Relaxed structures from a DFT study of these cases:
- a 2-atom Rh cluster on α-cristobalite SiO2(101) with 2.4 OSiMe3 and 2.4 OH per nm²
- a single Rh adatom on α-cristobalite SiO2(101) with 2.4 OSiMe3 and 2.4 OH per nm²
- a 3-atom Rh cluster on α-cristobalite SiO2(101) with 2.4 OSiMe3 and 2.4 OH per nm²
- a 4-atom Rh cluster on α-cristobalite SiO2(101) with 2.4 OSiMe3 and 2.4 OH per nm²
- a 5-atom Rh cluster on α-cristobalite SiO2(101) with 2.4 OSiMe3 and 2.4 OH per nm²
- a 6-atom Rh cluster on α-cristobalite SiO2(101) with 2.4 OSiMe3 and 2.4 OH per nm²

They can include metastable forms and reference structures, such as a clean host or a free molecule. Learned potentials proposed many of the starting structures, and made any amorphous part.

A slab (C12H48O64RhSi36, net moment 1 μB), relaxed in r2SCAN+rVV10 with the first 40 atoms held:
161
Lattice="12.8567 0 0 -2.0524 12.6918 0 0 0 30.6" pbc="T T F"
H 7.08 2.814 2
H 3.353 5.987 2
H -0.375 9.16 2
H 8.755 12.333 2
H 1.73 0.184 2.474
H 10.859 3.357 2.474
H 7.132 6.53 2.474
H 3.405 9.703 2.474
O 5.86 1.102 3.332
O 2.133 4.275 3.332
O 11.262 7.448 3.332
O 7.535 10.621 3.332
Si 6.589 2.542 3.355
Si 2.862 5.715 3.355
Si -0.866 8.888 3.355
Si 8.264 12.061 3.355
Si 2.254 0.294 3.843
O 9.266 0.518 3.774
Si 11.383 3.467 3.843
O 5.539 3.691 3.774
Si 7.656 6.64 3.843
O 1.812 6.864 3.774
Si 3.929 9.813 3.843
O 10.942 10.037 3.774
O 0 2.816 3.898
O 9.129 5.989 3.898
O 5.402 9.162 3.898
O 1.675 12.335 3.898
Si 5.232 0.017 4.345
O 2.383 1.84 4.29
Si 1.505 3.19 4.345
O 11.512 5.013 4.29
Si 10.634 6.363 4.345
O 7.785 8.186 4.29
Si 6.907 9.536 4.345
O 4.058 11.358 4.29
O 7.806 2.577 4.414
O 4.078 5.75 4.414
O 0.351 8.923 4.414
O 9.48 12.096 4.414
Si 9.104 1.722 4.835
Si 5.377 4.891 4.849
Si 1.647 8.069 4.838
O 10.411 2.671 4.867
O 6.681 5.846 4.867
O 2.957 9.015 4.867
Si 10.778 11.235 4.856
O -0.774 12.191 4.866
O 5.286 0.635 5.835
O 1.522 3.806 5.848
O 10.691 7.003 5.825
O 6.925 10.143 5.852
O 8.881 1.122 6.31
O 5.185 4.295 6.337
O 1.415 7.488 6.322
O 10.591 10.644 6.349
O 9.601 5.087 7.216
O 2.131 11.413 7.248
Si 4.842 0.197 7.321
O 0.492 1.893 7.302
Si 10.25 6.567 7.313
O 5.873 8.239 7.303
Si 1.123 3.379 7.356
Si 6.508 9.723 7.357
O 11.099 0.579 7.648
O 3.626 6.931 7.642
Si 9.606 1.172 7.748
O 7.377 3.774 7.746
Si 5.864 4.329 7.805
Si 2.131 7.523 7.764
O -0.102 10.107 7.789
Si -1.613 10.676 7.832
O 3.732 1.232 7.867
O 9.144 7.602 7.863
O 0.017 4.384 7.981
O 5.402 10.743 7.957
O 6.111 0.254 8.315
Si 12.552 0.889 8.293
O 9.698 2.686 8.315
O 2.416 3.444 8.322
Si 8.881 4.079 8.26
O 11.528 6.606 8.295
Si 5.081 7.222 8.283
O 7.779 9.783 8.348
Si 1.398 10.424 8.306
O 5.908 5.84 8.391
O 2.215 9.026 8.37
O -1.548 12.189 8.409
O 8.732 0.262 8.743
Si 3.638 2.519 8.841
O 5 3.39 8.789
O 1.278 6.596 8.76
O 10.357 9.756 8.817
Si -0.089 5.739 8.864
Si 9.007 8.867 8.87
Si 5.317 12.088 8.855
O 12.439 1.5 9.792
O 8.939 4.675 9.765
O 4.962 7.8 9.796
O 1.442 11.048 9.803
H 12.11 2.399 9.89
H 4.436 8.595 9.925
H 1.097 11.936 9.941
H 8.464 5.487 9.968
O 3.386 1.986 10.334
O 8.733 8.29 10.337
O -0.304 5.397 10.421
O 5.144 11.754 10.422
H 0.104 8.49 10.488
H 7.874 2.219 10.588
H 11.248 8.236 10.814
H 6.199 1.847 10.992
C -0.61 8.138 11.237
H 6.067 9.554 11.23
H 7.88 11.728 11.184
C 7.229 1.777 11.35
H 3.914 4.894 11.31
H 6.854 6.143 11.304
H 10.11 0.749 11.508
H 0.947 3.578 11.465
H 2.27 6.73 11.58
Si 7.698 0.01 11.704
H 5.266 3.895 11.839
Si -0.174 6.402 11.752
Si 3.184 2.579 11.877
Si 8.096 8.215 11.866
C 7.513 12.565 11.865
H 0.831 1.914 12.039
C 4.215 4.125 12.026
H 8.429 5.708 12.013
C 7.6 6.416 12.06
H -0.534 8.825 12.084
C 6.5 9.171 12.15
H 7.319 2.395 12.247
C 1.371 2.855 12.164
C 1.578 6.446 12.376
H 5.769 8.521 12.643
Rh 8.531 10.59 12.558
H 10.518 5.633 12.669
H 3.338 0.299 12.815
H 1.907 5.496 12.79
H 6.604 10.03 12.855
H 7.791 12.425 12.943
H 4.868 1.16 13
C 3.786 1.269 13.046
H 4.141 4.561 13.026
C 11.547 5.667 13.028
H 7.118 6.278 13.032
H 10.33 8.164 12.977
H 3.763 11.766 12.994
H 1.191 3.217 13.18
H 11.856 4.64 13.242
H 1.659 7.201 13.164
C 9.351 8.556 13.241
C 4.782 12.076 13.231
H 9.578 9.61 13.662
H 5.289 11.227 13.689
H 6.778 0.173 13.984
H 11.564 6.225 13.966
H 3.52 1.519 14.076
H 8.994 8.04 14.137

A slab (C12H48O64RhSi36, net moment 1 μB), relaxed in r2SCAN+rVV10 with the first 40 atoms held:
161
Lattice="12.8567 0 0 -2.0524 12.6918 0 0 0 30.6" pbc="T T F"
H 7.08 2.814 2
H 3.353 5.987 2
H -0.375 9.16 2
H 8.755 12.333 2
H 1.73 0.184 2.474
H 10.859 3.357 2.474
H 7.132 6.53 2.474
H 3.405 9.703 2.474
O 5.86 1.102 3.332
O 2.133 4.275 3.332
O 11.262 7.448 3.332
O 7.535 10.621 3.332
Si 6.589 2.542 3.355
Si 2.862 5.715 3.355
Si -0.866 8.888 3.355
Si 8.264 12.061 3.355
Si 2.254 0.294 3.843
O 9.266 0.518 3.774
Si 11.383 3.467 3.843
O 5.539 3.691 3.774
Si 7.656 6.64 3.843
O 1.812 6.864 3.774
Si 3.929 9.813 3.843
O 10.942 10.037 3.774
O 0 2.816 3.898
O 9.129 5.989 3.898
O 5.402 9.162 3.898
O 1.675 12.335 3.898
Si 5.232 0.017 4.345
O 2.383 1.84 4.29
Si 1.505 3.19 4.345
O 11.512 5.013 4.29
Si 10.634 6.363 4.345
O 7.785 8.186 4.29
Si 6.907 9.536 4.345
O 4.058 11.358 4.29
O 7.806 2.577 4.414
O 4.078 5.75 4.414
O 0.351 8.923 4.414
O 9.48 12.096 4.414
Si 9.104 1.722 4.841
Si 5.374 4.889 4.844
Si 1.646 8.07 4.835
Si 10.78 11.237 4.849
O 10.41 2.671 4.865
O 6.678 5.846 4.869
O 2.959 9.012 4.865
O -0.773 12.192 4.863
O 5.305 0.637 5.836
O 1.517 3.811 5.849
O 10.668 6.988 5.835
O 6.954 10.124 5.859
O 8.891 1.133 6.323
O 5.16 4.269 6.318
O 1.406 7.49 6.317
O 10.595 10.643 6.336
O 2.231 11.347 7.206
Si 4.901 0.144 7.318
O 0.531 1.869 7.284
O 9.669 5.043 7.264
Si 10.297 6.532 7.34
O 5.977 8.185 7.326
Si 1.162 3.352 7.36
Si 6.591 9.684 7.371
O 3.664 6.963 7.542
O 11.12 0.607 7.643
O 7.393 3.769 7.65
Si 2.157 7.51 7.739
O -0.047 10.132 7.71
Si 9.614 1.164 7.765
Si 5.867 4.258 7.769
Si -1.565 10.673 7.797
O 3.761 1.125 7.904
O 9.198 7.532 7.965
O 5.461 10.666 7.982
O 0.071 4.328 8.054
Si 5.107 7.171 8.216
O 6.177 0.195 8.303
Si 12.581 0.881 8.283
O 2.487 3.389 8.283
Si 8.861 4.065 8.273
O 11.622 6.584 8.257
Si 1.443 10.409 8.27
O 9.662 2.663 8.379
O 5.86 5.762 8.387
O 2.226 8.995 8.382
O 7.866 9.739 8.351
O -1.526 12.179 8.391
O 8.778 0.202 8.743
O 1.37 6.532 8.736
Si 3.674 2.442 8.838
O 5.059 3.279 8.757
O 10.453 9.72 8.777
Si -0.023 5.72 8.882
Si 9.101 8.847 8.912
Si 5.371 12.023 8.867
O 12.494 1.486 9.785
O 8.784 4.684 9.764
O 4.915 7.706 9.764
O 1.47 11.064 9.753
H 12.108 2.359 9.901
H 8.217 5.457 9.936
H 4.621 8.611 9.927
H 1.105 11.947 9.873
O 3.4 1.951 10.339
O 8.93 8.449 10.443
H 0.163 8.571 10.391
O 5.188 11.647 10.418
O -0.248 5.468 10.453
H 7.755 2.097 10.734
H 11.343 8.302 10.873
H 6.058 1.677 10.98
H 4 4.865 11.224
Rh 6.362 6.796 11.153
C -0.48 8.231 11.208
H 9.96 0.184 11.308
H 2.445 6.788 11.325
C 7.053 1.623 11.427
H 1.004 3.657 11.411
H 6.449 9.796 11.572
H 5.329 3.829 11.737
Si 0.012 6.519 11.736
Si 5.504 12.558 11.787
Si 3.208 2.594 11.866
Si 8.214 8.04 11.889
C 4.295 4.105 11.954
H 8.958 5.596 12.037
H -0.346 8.94 12.029
H 0.833 2.022 12.051
C 1.407 2.947 12.135
H 7.195 5.56 12.208
C 1.816 6.567 12.191
C 7.327 12.534 12.168
H 7.049 2.226 12.339
H 5.617 8.385 12.259
C 6.572 8.96 12.262
C 8.138 6.2 12.42
H 7.694 11.547 12.453
H 2.164 5.636 12.635
H 3.463 11.651 12.837
H 3.271 0.345 12.881
H 4.275 4.578 12.938
H 1.976 7.364 12.923
H 9.562 9.875 12.895
H 9.59 0.524 12.997
H 10.81 5.873 12.963
H 4.823 1.162 13.094
C 3.744 1.308 13.093
H 1.246 3.355 13.136
H 10.379 8.329 13.108
C 9.403 8.815 13.118
C 4.502 11.779 13.146
C 11.881 5.861 13.164
H 6.644 9.344 13.284
H -0.688 4.83 13.379
H 4.898 10.793 13.395
H 8.158 6.192 13.514
H 3.446 1.604 14.102
H -0.798 6.454 14.064
H 9.007 8.74 14.135
H 4.512 12.384 14.055

A slab (C12H48O64RhSi36, net moment 1 μB), relaxed in r2SCAN+rVV10 with the first 40 atoms held:
161
Lattice="12.8567 0 0 -2.0524 12.6918 0 0 0 30.6" pbc="T T F"
H 7.08 2.814 2
H 3.353 5.987 2
H -0.375 9.16 2
H 8.755 12.333 2
H 1.73 0.184 2.474
H 10.859 3.357 2.474
H 7.132 6.53 2.474
H 3.405 9.703 2.474
O 5.86 1.102 3.332
O 2.133 4.275 3.332
O 11.262 7.448 3.332
O 7.535 10.621 3.332
Si 6.589 2.542 3.355
Si 2.862 5.715 3.355
Si -0.866 8.888 3.355
Si 8.264 12.061 3.355
Si 2.254 0.294 3.843
O 9.266 0.518 3.774
Si 11.383 3.467 3.843
O 5.539 3.691 3.774
Si 7.656 6.64 3.843
O 1.812 6.864 3.774
Si 3.929 9.813 3.843
O 10.942 10.037 3.774
O 0 2.816 3.898
O 9.129 5.989 3.898
O 5.402 9.162 3.898
O 1.675 12.335 3.898
Si 5.232 0.017 4.345
O 2.383 1.84 4.29
Si 1.505 3.19 4.345
O 11.512 5.013 4.29
Si 10.634 6.363 4.345
O 7.785 8.186 4.29
Si 6.907 9.536 4.345
O 4.058 11.358 4.29
O 7.806 2.577 4.414
O 4.078 5.75 4.414
O 0.351 8.923 4.414
O 9.48 12.096 4.414
Si 9.104 1.725 4.837
Si 1.649 8.069 4.842
O 10.413 2.67 4.867
Si 5.376 4.891 4.854
O 6.681 5.845 4.866
O 2.956 9.018 4.866
Si 10.776 11.235 4.855
O -0.774 12.188 4.87
O 5.273 0.635 5.835
O 1.529 3.803 5.846
O 10.732 6.981 5.826
O 6.928 10.154 5.846
O 8.869 1.158 6.322
O 5.177 4.307 6.346
O 1.422 7.503 6.332
O 10.563 10.652 6.354
Si 4.753 0.272 7.316
O 0.363 1.983 7.32
Si 1.045 3.449 7.346
O 9.457 5.187 7.255
Si 10.19 6.626 7.297
O 5.748 8.332 7.304
Si 6.434 9.792 7.342
O 1.976 11.517 7.27
O 11.011 0.621 7.747
O 9.123 7.771 7.682
Si 9.53 1.259 7.787
O 3.672 1.373 7.787
Si 5.8 4.391 7.839
O 3.559 6.97 7.777
Si 2.076 7.595 7.804
Si -1.675 10.738 7.845
O 7.298 3.792 7.851
O -0.045 4.527 7.858
O -0.19 10.117 7.873
O 5.356 10.875 7.868
Si 12.482 0.953 8.326
O 9.651 2.781 8.332
Si 8.8 4.16 8.328
Si 5.042 7.298 8.334
Si 1.318 10.492 8.341
O 5.981 0.303 8.359
O 2.286 3.504 8.378
O 5.88 5.919 8.364
O 11.397 6.659 8.366
O 2.168 9.117 8.354
O 7.672 9.826 8.381
O -1.59 12.26 8.385
O 8.598 0.403 8.773
Si 3.543 2.595 8.841
O 4.874 3.513 8.826
Si -0.169 5.803 8.848
O 1.153 6.729 8.792
Si 8.92 8.897 8.817
Si 5.229 12.161 8.845
O 10.231 9.893 8.875
O 12.436 1.505 9.848
O 8.871 4.773 9.827
O 5.028 7.869 9.85
O 1.361 11.107 9.842
H 12.059 2.372 10.028
H 8.603 5.687 9.98
H 4.686 8.751 10.023
H 1.156 12.04 9.973
O 8.702 8.141 10.224
O 3.303 1.969 10.303
O -0.333 5.334 10.376
O 5.081 11.726 10.384
H 7.408 2.212 10.675
H 0.073 8.425 10.705
H 11.2 8.058 10.781
H 5.766 1.663 11.006
H 9.711 0.816 11.233
Rh 10.196 10.636 11.174
C -0.717 8.003 11.333
H 6.463 10.027 11.277
C 6.782 1.686 11.401
H 3.76 4.84 11.408
H 0.84 3.5 11.463
H 2.171 6.674 11.699
Si 8.727 9.024 11.692
Si 5.4 12.672 11.733
Si -0.263 6.243 11.779
Si 3.076 2.5 11.872
H 5.14 3.853 11.873
C 9.286 0.166 12.002
C 6.942 9.425 12.047
H 7.784 11.916 11.98
H 0.719 1.84 12.054
C 4.089 4.048 12.085
H 6.394 8.482 12.133
C 1.265 2.778 12.161
H -0.796 8.632 12.224
H 6.782 2.283 12.316
H 10.452 5.268 12.536
C 1.465 6.331 12.459
H 3.209 0.177 12.698
C 11.461 5.344 12.944
H 1.822 5.384 12.857
H 3.485 11.642 12.885
H 9.478 0.638 12.97
C 3.615 1.141 13.018
H 8.606 6.938 13.012
H 6.871 9.953 13
H 4.696 1.046 13.089
H 11.842 4.327 13.07
H 4.016 4.438 13.104
H 10.238 7.61 13.134
C 9.185 7.863 13.081
C 10.377 11.196 13.101
C 4.53 11.825 13.142
H -1.834 12.088 13.064
H 1.105 3.147 13.178
H 1.482 7.063 13.272
H 4.986 10.861 13.364
H 9.448 11.48 13.604
H 10.876 10.437 13.712
H 11.401 5.804 13.931
H 3.229 1.333 14.022
H 8.912 8.353 14.019
H 4.553 12.427 14.053

A slab (C12H48O64RhSi36, net moment 1 μB), relaxed in PBEsol with the first 40 atoms held:
161
Lattice="12.8567 0 0 -2.0524 12.6918 0 0 0 30.6" pbc="T T F"
H 7.08 2.814 2
H 3.353 5.987 2
H -0.375 9.16 2
H 8.755 12.333 2
H 1.73 0.184 2.474
H 10.859 3.357 2.474
H 7.132 6.53 2.474
H 3.405 9.703 2.474
O 5.86 1.102 3.332
O 2.133 4.275 3.332
O 11.262 7.448 3.332
O 7.535 10.621 3.332
Si 6.589 2.542 3.355
Si 2.862 5.715 3.355
Si -0.866 8.888 3.355
Si 8.264 12.061 3.355
Si 2.254 0.294 3.843
O 9.266 0.518 3.774
Si 11.383 3.467 3.843
O 5.539 3.691 3.774
Si 7.656 6.64 3.843
O 1.812 6.864 3.774
Si 3.929 9.813 3.843
O 10.942 10.037 3.774
O 0 2.816 3.898
O 9.129 5.989 3.898
O 5.402 9.162 3.898
O 1.675 12.335 3.898
Si 5.232 0.017 4.345
O 2.383 1.84 4.29
Si 1.505 3.19 4.345
O 11.512 5.013 4.29
Si 10.634 6.363 4.345
O 7.785 8.186 4.29
Si 6.907 9.536 4.345
O 4.058 11.358 4.29
O 7.806 2.577 4.414
O 4.078 5.75 4.414
O 0.351 8.923 4.414
O 9.48 12.096 4.414
Si 1.65 8.069 4.848
Si 9.105 1.72 4.854
O 10.416 2.672 4.882
Si 5.376 4.887 4.854
O 6.683 5.847 4.886
O 2.966 9.014 4.881
Si 10.782 11.237 4.861
O -0.766 12.193 4.88
O 5.305 0.634 5.849
O 10.661 6.979 5.85
O 1.522 3.809 5.859
O 6.957 10.126 5.867
O 8.88 1.134 6.345
O 5.15 4.265 6.335
O 1.418 7.495 6.343
O 10.588 10.649 6.357
O 2.259 11.337 7.238
Si 4.92 0.144 7.347
O 0.542 1.859 7.303
O 9.674 5.039 7.314
Si 1.172 3.348 7.379
Si 10.306 6.531 7.371
O 6.01 8.182 7.357
Si 6.612 9.691 7.392
O 11.123 0.598 7.641
O 3.683 6.983 7.59
O 7.4 3.747 7.652
O -0.035 10.143 7.71
Si 9.617 1.168 7.789
Si 5.873 4.25 7.787
Si 2.164 7.52 7.778
Si -1.559 10.681 7.82
O 3.773 1.114 7.958
O 9.206 7.532 8.013
O 5.473 10.665 8.016
O 0.075 4.322 8.081
O 6.202 0.207 8.336
Si 12.575 0.884 8.311
O 2.5 3.392 8.307
Si 8.852 4.061 8.321
O 11.643 6.596 8.282
Si 5.137 7.173 8.258
Si 1.444 10.422 8.31
O 9.679 2.664 8.421
O 5.887 5.757 8.411
O 2.22 8.999 8.448
O 7.898 9.766 8.367
O -1.524 12.182 8.441
O 8.801 0.204 8.795
O 5.072 3.281 8.802
O 1.392 6.525 8.78
O 10.486 9.715 8.821
Si 3.681 2.445 8.889
Si -0.011 5.716 8.919
Si 5.389 12.022 8.913
Si 9.118 8.857 8.954
O 12.458 1.496 9.816
O 8.741 4.656 9.823
O 4.971 7.689 9.827
O 1.445 11.083 9.797
H 12.075 2.386 9.897
H 1.125 11.998 9.881
H 8.117 5.401 10.016
H 4.7 8.61 10.001
O 3.401 1.964 10.398
O -0.247 5.445 10.493
O 8.934 8.501 10.503
H 0.229 8.574 10.536
O 5.197 11.626 10.467
H 7.778 2.089 10.951
H 11.383 8.31 10.99
H 6.067 1.646 11.172
Rh 6.399 6.804 11.181
C -0.434 8.207 11.335
H 9.991 0.1 11.417
H 2.467 6.648 11.395
H 0.999 3.656 11.515
C 7.072 1.566 11.616
H 4.125 4.734 11.691
Si 0.025 6.469 11.81
H 6.329 9.723 11.761
Si 5.521 12.484 11.882
H 0.721 1.967 12.002
Si 3.136 2.446 11.983
H 8.929 5.555 12.047
Si 8.237 8.042 11.954
C 1.337 2.859 12.196
H 7.125 5.57 12.204
H -0.296 8.883 12.195
H 5.327 3.556 12.255
C 1.831 6.454 12.273
H 5.604 8.169 12.342
C 7.344 12.421 12.267
C 4.277 3.871 12.361
C 8.121 6.197 12.429
C 6.533 8.829 12.371
H 7.694 11.408 12.515
H 7.068 2.108 12.577
H 2.148 5.505 12.725
H 2.979 0.087 12.755
H 3.471 11.506 12.886
H 10.782 5.881 13.025
H 2.022 7.257 13.005
H 9.517 9.913 13.007
H 9.611 0.379 13.132
H 4.609 0.749 13.057
C 3.536 0.986 13.067
H 1.15 3.19 13.231
C 11.862 5.793 13.215
H 10.408 8.381 13.157
C 9.404 8.832 13.197
C 4.513 11.652 13.211
H 4.137 4.23 13.394
H -0.761 4.729 13.381
H 6.587 9.111 13.438
H 8.111 6.163 13.533
H 4.93 10.664 13.456
H 3.25 1.208 14.108
H -0.768 6.339 14.145
H 4.502 12.253 14.135
H 9.015 8.703 14.22

A slab (C12H48O64RhSi36, net moment 1 μB), relaxed in rev-vdW-DF2 with the first 40 atoms held:
161
Lattice="12.8567 0 0 -2.0524 12.6918 0 0 0 30.6" pbc="T T F"
H 7.08 2.814 2
H 3.353 5.987 2
H -0.375 9.16 2
H 8.755 12.333 2
H 1.73 0.184 2.474
H 10.859 3.357 2.474
H 7.132 6.53 2.474
H 3.405 9.703 2.474
O 5.86 1.102 3.332
O 2.133 4.275 3.332
O 11.262 7.448 3.332
O 7.535 10.621 3.332
Si 6.589 2.542 3.355
Si 2.862 5.715 3.355
Si -0.866 8.888 3.355
Si 8.264 12.061 3.355
Si 2.254 0.294 3.843
O 9.266 0.518 3.774
Si 11.383 3.467 3.843
O 5.539 3.691 3.774
Si 7.656 6.64 3.843
O 1.812 6.864 3.774
Si 3.929 9.813 3.843
O 10.942 10.037 3.774
O 0 2.816 3.898
O 9.129 5.989 3.898
O 5.402 9.162 3.898
O 1.675 12.335 3.898
Si 5.232 0.017 4.345
O 2.383 1.84 4.29
Si 1.505 3.19 4.345
O 11.512 5.013 4.29
Si 10.634 6.363 4.345
O 7.785 8.186 4.29
Si 6.907 9.536 4.345
O 4.058 11.358 4.29
O 7.806 2.577 4.414
O 4.078 5.75 4.414
O 0.351 8.923 4.414
O 9.48 12.096 4.414
Si 9.104 1.718 4.858
O 10.418 2.672 4.892
Si 5.375 4.883 4.862
O 6.685 5.846 4.896
Si 1.648 8.067 4.853
O 2.967 9.012 4.892
Si 10.781 11.233 4.868
O -0.765 12.193 4.89
O 5.312 0.641 5.847
O 10.663 6.995 5.847
O 1.516 3.82 5.86
O 6.954 10.137 5.869
O 8.873 1.117 6.343
O 5.149 4.243 6.34
O 1.394 7.479 6.342
O 10.588 10.628 6.361
O 2.196 11.36 7.228
Si 4.871 0.166 7.336
O 0.489 1.879 7.294
O 9.619 5.059 7.282
O 5.937 8.203 7.335
Si 1.123 3.372 7.378
Si 10.258 6.554 7.36
Si 6.558 9.71 7.388
O 3.651 6.911 7.587
O 11.105 0.545 7.668
O 7.382 3.698 7.7
Si 9.608 1.154 7.791
Si 5.86 4.238 7.801
Si 2.147 7.501 7.776
O -0.056 10.083 7.763
Si -1.571 10.666 7.835
O 3.714 1.165 7.884
O 0.011 4.357 8.049
O 9.146 7.572 7.965
O 5.41 10.703 7.978
Si 5.107 7.159 8.244
Si 12.566 0.872 8.312
O 2.431 3.421 8.343
Si 8.855 4.053 8.314
O 11.57 6.622 8.314
Si 1.44 10.405 8.316
O 6.126 0.232 8.366
O 9.711 2.667 8.393
O 5.908 5.764 8.39
O 2.26 8.998 8.414
O 7.813 9.778 8.411
O -1.491 12.186 8.417
O 8.746 0.23 8.799
O 5.017 3.304 8.822
O 1.335 6.55 8.793
O 10.419 9.747 8.839
Si 3.626 2.453 8.876
Si -0.069 5.734 8.923
Si 5.331 12.042 8.91
Si 9.057 8.868 8.957
O 12.459 1.477 9.824
O 8.787 4.659 9.821
O 4.929 7.677 9.814
O 1.474 11.057 9.813
H 12.016 2.335 9.933
H 1.117 11.955 9.937
H 8.17 5.406 10.017
H 4.611 8.582 9.992
O 3.352 1.904 10.369
O -0.287 5.454 10.502
O 8.894 8.445 10.494
H 0.149 8.592 10.489
O 5.164 11.638 10.468
H 7.821 2.126 10.854
H 11.314 8.31 10.955
H 6.106 1.698 11.053
Rh 6.348 6.758 11.214
H 10.002 0.127 11.298
C -0.504 8.232 11.298
H 3.974 4.787 11.396
H 2.436 6.713 11.357
C 7.099 1.629 11.521
H 0.932 3.594 11.471
H 6.358 9.746 11.67
Si -0.012 6.505 11.803
Si 5.538 12.544 11.847
Si 3.131 2.494 11.931
H 5.285 3.715 11.922
Si 8.185 8.02 11.956
H 0.731 1.946 12.107
C 4.238 3.992 12.111
H 8.925 5.552 12.132
H -0.373 8.927 12.143
C 1.325 2.868 12.195
C 1.806 6.551 12.246
C 7.38 12.485 12.179
H 7.137 5.531 12.276
H 5.555 8.293 12.344
C 6.507 8.893 12.346
H 7.078 2.205 12.46
C 8.1 6.175 12.498
H 7.737 11.484 12.457
H 2.145 5.637 12.747
H 3.157 0.182 12.854
H 1.982 7.395 12.934
H 3.514 11.599 12.931
H 9.677 0.476 13.01
H 10.782 5.839 13.048
H 9.52 9.891 12.963
H 4.72 0.99 13.129
C 3.634 1.14 13.113
H 4.181 4.428 13.12
H 1.175 3.276 13.208
C 11.863 5.827 13.241
H 10.345 8.337 13.207
C 9.361 8.825 13.195
C 4.557 11.769 13.237
H -0.7 4.788 13.449
H 6.581 9.249 13.387
H 4.982 10.799 13.527
H 8.095 6.178 13.601
H 3.317 1.403 14.135
H -0.806 6.421 14.15
H 4.551 12.414 14.129
H 8.942 8.756 14.211

A slab (C12H48O64Rh2Si36, net moment 2 μB), relaxed in r2SCAN+rVV10 with the first 40 atoms held:
162
Lattice="12.8567 0 0 -2.0524 12.6918 0 0 0 30.6" pbc="T T F"
H 7.08 2.814 2
H 3.353 5.987 2
H -0.375 9.16 2
H 8.755 12.333 2
H 1.73 0.184 2.474
H 10.859 3.357 2.474
H 7.132 6.53 2.474
H 3.405 9.703 2.474
O 5.86 1.102 3.332
O 2.133 4.275 3.332
O 11.262 7.448 3.332
O 7.535 10.621 3.332
Si 6.589 2.542 3.355
Si 2.862 5.715 3.355
Si -0.866 8.888 3.355
Si 8.264 12.061 3.355
Si 2.254 0.294 3.843
O 9.266 0.518 3.774
Si 11.383 3.467 3.843
O 5.539 3.691 3.774
Si 7.656 6.64 3.843
O 1.812 6.864 3.774
Si 3.929 9.813 3.843
O 10.942 10.037 3.774
O 0 2.816 3.898
O 9.129 5.989 3.898
O 5.402 9.162 3.898
O 1.675 12.335 3.898
Si 5.232 0.017 4.345
O 2.383 1.84 4.29
Si 1.505 3.19 4.345
O 11.512 5.013 4.29
Si 10.634 6.363 4.345
O 7.785 8.186 4.29
Si 6.907 9.536 4.345
O 4.058 11.358 4.29
O 7.806 2.577 4.414
O 4.078 5.75 4.414
O 0.351 8.923 4.414
O 9.48 12.096 4.414
Si 9.104 1.724 4.831
Si 5.377 4.892 4.849
Si 1.65 8.066 4.838
O 10.411 2.672 4.865
O 6.68 5.845 4.864
O 2.952 9.021 4.866
Si 10.777 11.237 4.852
O -0.773 12.189 4.866
O 5.262 0.62 5.845
O 1.525 3.813 5.842
O 10.668 7.025 5.817
O 6.944 10.136 5.846
O 8.884 1.128 6.306
O 5.185 4.294 6.335
O 1.446 7.456 6.314
O 10.587 10.656 6.35
O 9.473 5.18 7.2
O 0.458 1.954 7.327
Si 10.166 6.636 7.299
O 5.728 8.359 7.341
Si 6.443 9.803 7.346
Si 4.804 0.303 7.359
Si 1.086 3.442 7.352
O 2.052 11.533 7.381
O 11.084 0.611 7.673
Si 9.605 1.246 7.741
O 3.732 1.404 7.838
O 7.336 3.761 7.797
Si 5.851 4.398 7.807
O 3.59 6.911 7.79
Si 2.11 7.54 7.782
O 9.086 7.708 7.829
Si -1.672 10.72 7.85
O 5.399 10.945 7.805
O -0.033 4.476 7.9
O -0.164 10.125 7.877
O 9.741 2.78 8.232
Si 12.533 0.938 8.314
Si 8.845 4.124 8.254
O 5.974 5.934 8.293
O 11.425 6.651 8.305
O 2.211 9.081 8.271
Si 1.353 10.434 8.32
O 6.069 0.373 8.358
O 2.344 3.543 8.356
Si 5.065 7.279 8.353
O 7.683 9.845 8.379
O -1.562 12.237 8.406
O 8.694 0.428 8.776
O 4.932 3.562 8.833
Si -0.169 5.793 8.83
O 1.169 6.696 8.773
O 10.263 9.847 8.841
Si 5.312 12.204 8.81
Si 3.597 2.649 8.863
Si 8.921 8.935 8.875
O 12.43 1.523 9.822
O 8.938 4.691 9.769
H 12.067 2.405 9.948
O 5.073 7.789 9.877
O 1.332 11.014 9.874
H 8.391 5.444 10.009
H 4.317 8.234 10.328
O 8.665 8.361 10.347
H 0.473 11.158 10.286
O 5.184 11.727 10.334
O 3.354 2.102 10.351
O -0.382 5.394 10.377
H -0.204 8.46 10.414
H 7.379 2.082 10.824
H 10.972 8.14 10.869
H 5.706 1.589 11.089
H 6.758 6.067 11.247
C -0.855 8.1 11.216
H 2.033 6.969 11.311
H 6.287 9.842 11.264
H 0.904 3.683 11.402
H 3.878 4.995 11.35
Rh 2.802 10.911 11.411
C 6.708 1.566 11.519
H 9.644 0.602 11.586
Si -0.301 6.397 11.706
Si 7.991 8.127 11.848
Si 5.274 12.524 11.791
Si 3.125 2.68 11.894
H 5.212 3.987 11.895
H 8.307 5.628 12.025
C 7.483 6.343 12.02
Rh 2.651 8.648 12.048
H 0.756 2.059 12.074
C 1.313 2.996 12.143
C 4.16 4.222 12.071
H -0.737 8.792 12.055
C 6.504 9.201 12.118
C 1.481 6.62 12.24
H 5.604 8.603 12.292
C 7.058 12.675 12.313
H 6.701 2.143 12.447
H 7.579 11.721 12.385
H 2.002 5.742 12.615
H 3.458 0.356 12.708
H 10.497 5.484 12.695
H 3.713 10.381 12.754
C 11.535 5.577 13.021
H 6.96 6.234 12.976
H 9.629 9.588 12.991
H 6.662 9.829 12.996
C 4.233 11.509 12.986
C 3.641 1.363 13.106
H 1.142 3.418 13.137
H 4.078 4.654 13.072
H 1.446 7.389 13.057
C 9.257 8.571 13.142
H 11.909 4.57 13.215
H 10.114 7.901 13.168
H 9.182 0.482 13.284
H 4.696 1.426 13.365
H 3.567 12.092 13.624
H 4.924 10.995 13.663
H 3.063 1.46 14.029
H 11.55 6.133 13.96
H 8.777 8.539 14.125
